Relaxed structures from a DFT study of HF adsorbed on Al-terminated RuAl(100)

They can include metastable forms and reference structures, such as a clean host or a free molecule. Learned potentials proposed many of the starting structures, and made any amorphous part.

A slab (Al48FHRu36), relaxed in rev-vdW-DF2 with the first 48 atoms held:
86
Lattice="10.7907 0 0 -4.1503 9.9606 0 0 0 25" pbc="T T F"
Al 0 0 6
Al 4.15 0.83 6
Al 8.3 1.66 6
Al 1.66 2.49 6
Al 5.81 3.32 6
Al -0.83 4.15 6
Al 3.32 4.98 6
Al 7.471 5.81 6
Al 0.83 6.64 6
Al 4.98 7.471 6
Al -1.66 8.3 6
Al 2.49 9.131 6
Ru 2.075 0.415 7.496
Ru 6.225 1.245 7.496
Ru -0.415 2.075 7.496
Ru 3.735 2.905 7.496
Ru 7.886 3.735 7.496
Ru 1.245 4.565 7.496
Ru 5.395 5.395 7.496
Ru -1.245 6.225 7.496
Ru 2.905 7.056 7.496
Ru 7.055 7.886 7.496
Ru 0.415 8.716 7.496
Ru 4.565 9.546 7.496
Al 0 0 8.993
Al 4.15 0.83 8.993
Al 8.3 1.66 8.993
Al 1.66 2.49 8.993
Al 5.81 3.32 8.993
Al -0.83 4.15 8.993
Al 3.32 4.98 8.993
Al 7.471 5.81 8.993
Al 0.83 6.64 8.993
Al 4.98 7.471 8.993
Al -1.66 8.3 8.993
Al 2.49 9.131 8.993
Ru 2.075 0.415 10.489
Ru 6.225 1.245 10.489
Ru -0.415 2.075 10.489
Ru 3.735 2.905 10.489
Ru 7.886 3.735 10.489
Ru 1.245 4.565 10.489
Ru 5.395 5.395 10.489
Ru -1.245 6.225 10.489
Ru 2.905 7.056 10.489
Ru 7.055 7.886 10.489
Ru 0.415 8.716 10.489
Ru 4.565 9.546 10.489
Al 4.152 0.821 11.957
Al 8.305 1.654 11.966
Al 1.657 2.491 11.961
Al 5.812 3.335 11.962
Al -0.827 4.146 11.961
Al 3.317 4.998 11.973
Al 7.463 5.809 11.961
Al 0.852 6.644 11.974
Al 4.965 7.471 11.996
Al -1.665 8.302 11.965
Al 2.494 9.117 11.975
Al 6.64 9.958 11.967
Ru 2.08 0.415 13.522
Ru 6.221 1.271 13.505
Ru -0.41 2.077 13.515
Ru 3.738 2.886 13.5
Ru 7.889 3.731 13.529
Ru 1.25 4.565 13.544
Ru 5.394 5.414 13.533
Ru -1.258 6.219 13.494
Ru 7.045 7.882 13.532
Ru 0.415 8.714 13.543
Ru 4.572 9.532 13.538
Ru 2.921 7.061 13.671
Al 0.003 0.004 14.782
Al 4.154 0.828 14.79
Al 8.311 1.643 14.782
Al 1.66 2.482 14.788
Al 5.807 3.348 14.782
Al -0.832 4.147 14.787
Al 3.353 4.906 14.78
Al 7.469 5.807 14.784
Al 0.756 6.625 14.778
Al -1.679 8.293 14.781
Al 2.488 9.216 14.781
Al 5.053 7.487 15.025
H 2.868 7.055 15.339
F 5.01 7.472 16.734

A slab (Al48FHRu36), relaxed in rev-vdW-DF2 with the first 48 atoms held:
86
Lattice="10.7907 0 0 -4.1503 9.9606 0 0 0 25" pbc="T T F"
Al 0 0 6
Al 4.15 0.83 6
Al 8.3 1.66 6
Al 1.66 2.49 6
Al 5.81 3.32 6
Al -0.83 4.15 6
Al 3.32 4.98 6
Al 7.471 5.81 6
Al 0.83 6.64 6
Al 4.98 7.471 6
Al -1.66 8.3 6
Al 2.49 9.131 6
Ru 2.075 0.415 7.496
Ru 6.225 1.245 7.496
Ru -0.415 2.075 7.496
Ru 3.735 2.905 7.496
Ru 7.886 3.735 7.496
Ru 1.245 4.565 7.496
Ru 5.395 5.395 7.496
Ru -1.245 6.225 7.496
Ru 2.905 7.056 7.496
Ru 7.055 7.886 7.496
Ru 0.415 8.716 7.496
Ru 4.565 9.546 7.496
Al 0 0 8.993
Al 4.15 0.83 8.993
Al 8.3 1.66 8.993
Al 1.66 2.49 8.993
Al 5.81 3.32 8.993
Al -0.83 4.15 8.993
Al 3.32 4.98 8.993
Al 7.471 5.81 8.993
Al 0.83 6.64 8.993
Al 4.98 7.471 8.993
Al -1.66 8.3 8.993
Al 2.49 9.131 8.993
Ru 2.075 0.415 10.489
Ru 6.225 1.245 10.489
Ru -0.415 2.075 10.489
Ru 3.735 2.905 10.489
Ru 7.886 3.735 10.489
Ru 1.245 4.565 10.489
Ru 5.395 5.395 10.489
Ru -1.245 6.225 10.489
Ru 2.905 7.056 10.489
Ru 7.055 7.886 10.489
Ru 0.415 8.716 10.489
Ru 4.565 9.546 10.489
Al 0.003 -0.001 11.961
Al 4.146 0.836 11.966
Al 8.299 1.67 11.957
Al 1.661 2.493 11.967
Al 5.807 3.334 11.975
Al -0.825 4.149 11.965
Al 3.336 4.98 11.996
Al 7.449 5.807 11.974
Al 0.838 6.641 11.961
Al 4.984 7.453 11.973
Al -1.662 8.305 11.961
Al 2.489 9.116 11.962
Ru 2.071 0.413 13.515
Ru 6.231 1.22 13.505
Ru -0.419 2.075 13.522
Ru 3.729 2.919 13.538
Ru 7.887 3.737 13.543
Ru 1.256 4.569 13.532
Ru -1.231 6.232 13.494
Ru 2.907 7.037 13.533
Ru 7.052 7.886 13.544
Ru 0.412 8.72 13.529
Ru 4.563 9.565 13.499
Ru 5.38 5.39 13.674
Al 0.001 0.008 14.788
Al 4.141 0.847 14.782
Al 8.298 1.663 14.789
Al 1.658 2.486 14.782
Al 5.813 3.233 14.781
Al -0.81 4.158 14.781
Al 7.547 5.827 14.778
Al 0.833 6.644 14.783
Al 4.949 7.546 14.779
Al -1.657 8.304 14.787
Al 2.495 9.103 14.782
Al 3.249 4.964 15.024
H 5.424 5.395 15.341
F 3.292 4.979 16.733

A slab (Al48FHRu36), relaxed in rev-vdW-DF2 with the first 48 atoms held:
86
Lattice="10.7907 0 0 -4.1503 9.9606 0 0 0 25" pbc="T T F"
Al 0 0 6
Al 4.15 0.83 6
Al 8.3 1.66 6
Al 1.66 2.49 6
Al 5.81 3.32 6
Al -0.83 4.15 6
Al 3.32 4.98 6
Al 7.471 5.81 6
Al 0.83 6.64 6
Al 4.98 7.471 6
Al -1.66 8.3 6
Al 2.49 9.131 6
Ru 2.075 0.415 7.496
Ru 6.225 1.245 7.496
Ru -0.415 2.075 7.496
Ru 3.735 2.905 7.496
Ru 7.886 3.735 7.496
Ru 1.245 4.565 7.496
Ru 5.395 5.395 7.496
Ru -1.245 6.225 7.496
Ru 2.905 7.056 7.496
Ru 7.055 7.886 7.496
Ru 0.415 8.716 7.496
Ru 4.565 9.546 7.496
Al 0 0 8.993
Al 4.15 0.83 8.993
Al 8.3 1.66 8.993
Al 1.66 2.49 8.993
Al 5.81 3.32 8.993
Al -0.83 4.15 8.993
Al 3.32 4.98 8.993
Al 7.471 5.81 8.993
Al 0.83 6.64 8.993
Al 4.98 7.471 8.993
Al -1.66 8.3 8.993
Al 2.49 9.131 8.993
Ru 2.075 0.415 10.489
Ru 6.225 1.245 10.489
Ru -0.415 2.075 10.489
Ru 3.735 2.905 10.489
Ru 7.886 3.735 10.489
Ru 1.245 4.565 10.489
Ru 5.395 5.395 10.489
Ru -1.245 6.225 10.489
Ru 2.905 7.056 10.489
Ru 7.055 7.886 10.489
Ru 0.415 8.716 10.489
Ru 4.565 9.546 10.489
Al 4.158 0.831 11.961
Al 8.304 1.643 11.973
Al 1.658 2.494 11.961
Al 5.809 3.305 11.962
Al -0.827 4.15 11.961
Al 3.316 4.987 11.966
Al 7.469 5.82 11.957
Al 0.831 6.644 11.967
Al 4.977 7.484 11.975
Al -1.655 8.299 11.965
Al 2.506 9.131 11.996
Al 6.619 9.957 11.974
Ru 2.09 0.422 13.494
Ru 6.227 1.226 13.533
Ru -0.419 2.076 13.544
Ru 3.732 2.91 13.529
Ru 7.883 3.755 13.499
Ru 1.241 4.564 13.516
Ru 5.4 5.37 13.505
Ru -1.249 6.226 13.522
Ru 2.9 7.069 13.538
Ru 7.057 7.888 13.543
Ru 0.427 8.719 13.532
Ru 4.55 9.54 13.672
Al 0.076 0.016 14.778
Al 4.153 0.833 14.783
Al 8.269 1.736 14.779
Al 1.663 2.494 14.788
Al 5.815 3.293 14.782
Al -0.83 4.159 14.788
Al 3.311 4.997 14.782
Al 7.468 5.813 14.79
Al 0.828 6.636 14.782
Al 4.983 7.384 14.781
Al -1.64 8.309 14.781
Al 2.419 9.114 15.024
H 4.592 9.547 15.34
F 2.462 9.13 16.733

A slab (Al48FHRu36), relaxed in rev-vdW-DF2 with the first 48 atoms held:
86
Lattice="10.7907 0 0 -4.1503 9.9606 0 0 0 25" pbc="T T F"
Al 0 0 6
Al 4.15 0.83 6
Al 8.3 1.66 6
Al 1.66 2.49 6
Al 5.81 3.32 6
Al -0.83 4.15 6
Al 3.32 4.98 6
Al 7.471 5.81 6
Al 0.83 6.64 6
Al 4.98 7.471 6
Al -1.66 8.3 6
Al 2.49 9.131 6
Ru 2.075 0.415 7.496
Ru 6.225 1.245 7.496
Ru -0.415 2.075 7.496
Ru 3.735 2.905 7.496
Ru 7.886 3.735 7.496
Ru 1.245 4.565 7.496
Ru 5.395 5.395 7.496
Ru -1.245 6.225 7.496
Ru 2.905 7.056 7.496
Ru 7.055 7.886 7.496
Ru 0.415 8.716 7.496
Ru 4.565 9.546 7.496
Al 0 0 8.993
Al 4.15 0.83 8.993
Al 8.3 1.66 8.993
Al 1.66 2.49 8.993
Al 5.81 3.32 8.993
Al -0.83 4.15 8.993
Al 3.32 4.98 8.993
Al 7.471 5.81 8.993
Al 0.83 6.64 8.993
Al 4.98 7.471 8.993
Al -1.66 8.3 8.993
Al 2.49 9.131 8.993
Ru 2.075 0.415 10.489
Ru 6.225 1.245 10.489
Ru -0.415 2.075 10.489
Ru 3.735 2.905 10.489
Ru 7.886 3.735 10.489
Ru 1.245 4.565 10.489
Ru 5.395 5.395 10.489
Ru -1.245 6.225 10.489
Ru 2.905 7.056 10.489
Ru 7.055 7.886 10.489
Ru 0.415 8.716 10.489
Ru 4.565 9.546 10.489
Al 4.151 0.831 11.966
Al 8.3 1.659 11.965
Al 1.66 2.491 11.966
Al 5.81 3.32 11.966
Al -0.83 4.151 11.965
Al 3.32 4.98 11.966
Al 7.467 5.821 11.973
Al 0.829 6.64 11.965
Al 4.991 7.472 11.973
Al -1.671 8.299 11.973
Al 2.491 9.132 11.965
Al 6.643 9.95 11.973
Ru 2.077 0.417 13.525
Ru 6.224 1.246 13.532
Ru -0.416 2.081 13.526
Ru 3.735 2.905 13.525
Ru 7.886 3.729 13.526
Ru 1.246 4.565 13.532
Ru 5.394 5.393 13.525
Ru -1.244 6.225 13.521
Ru 2.899 7.054 13.526
Ru 0.421 8.717 13.526
Ru 4.564 9.546 13.521
Ru 7.055 7.885 13.617
Al -0.007 0.033 14.791
Al 4.148 0.833 14.791
Al 8.3 1.654 14.79
Al 1.663 2.489 14.791
Al 5.807 3.322 14.791
Al -0.83 4.156 14.79
Al 3.323 4.978 14.791
Al 7.477 5.777 14.792
Al 0.824 6.638 14.79
Al 4.947 7.464 14.791
Al -1.627 8.307 14.791
Al 2.496 9.133 14.79
H 7.051 7.894 16.398
F 7.043 7.909 17.37
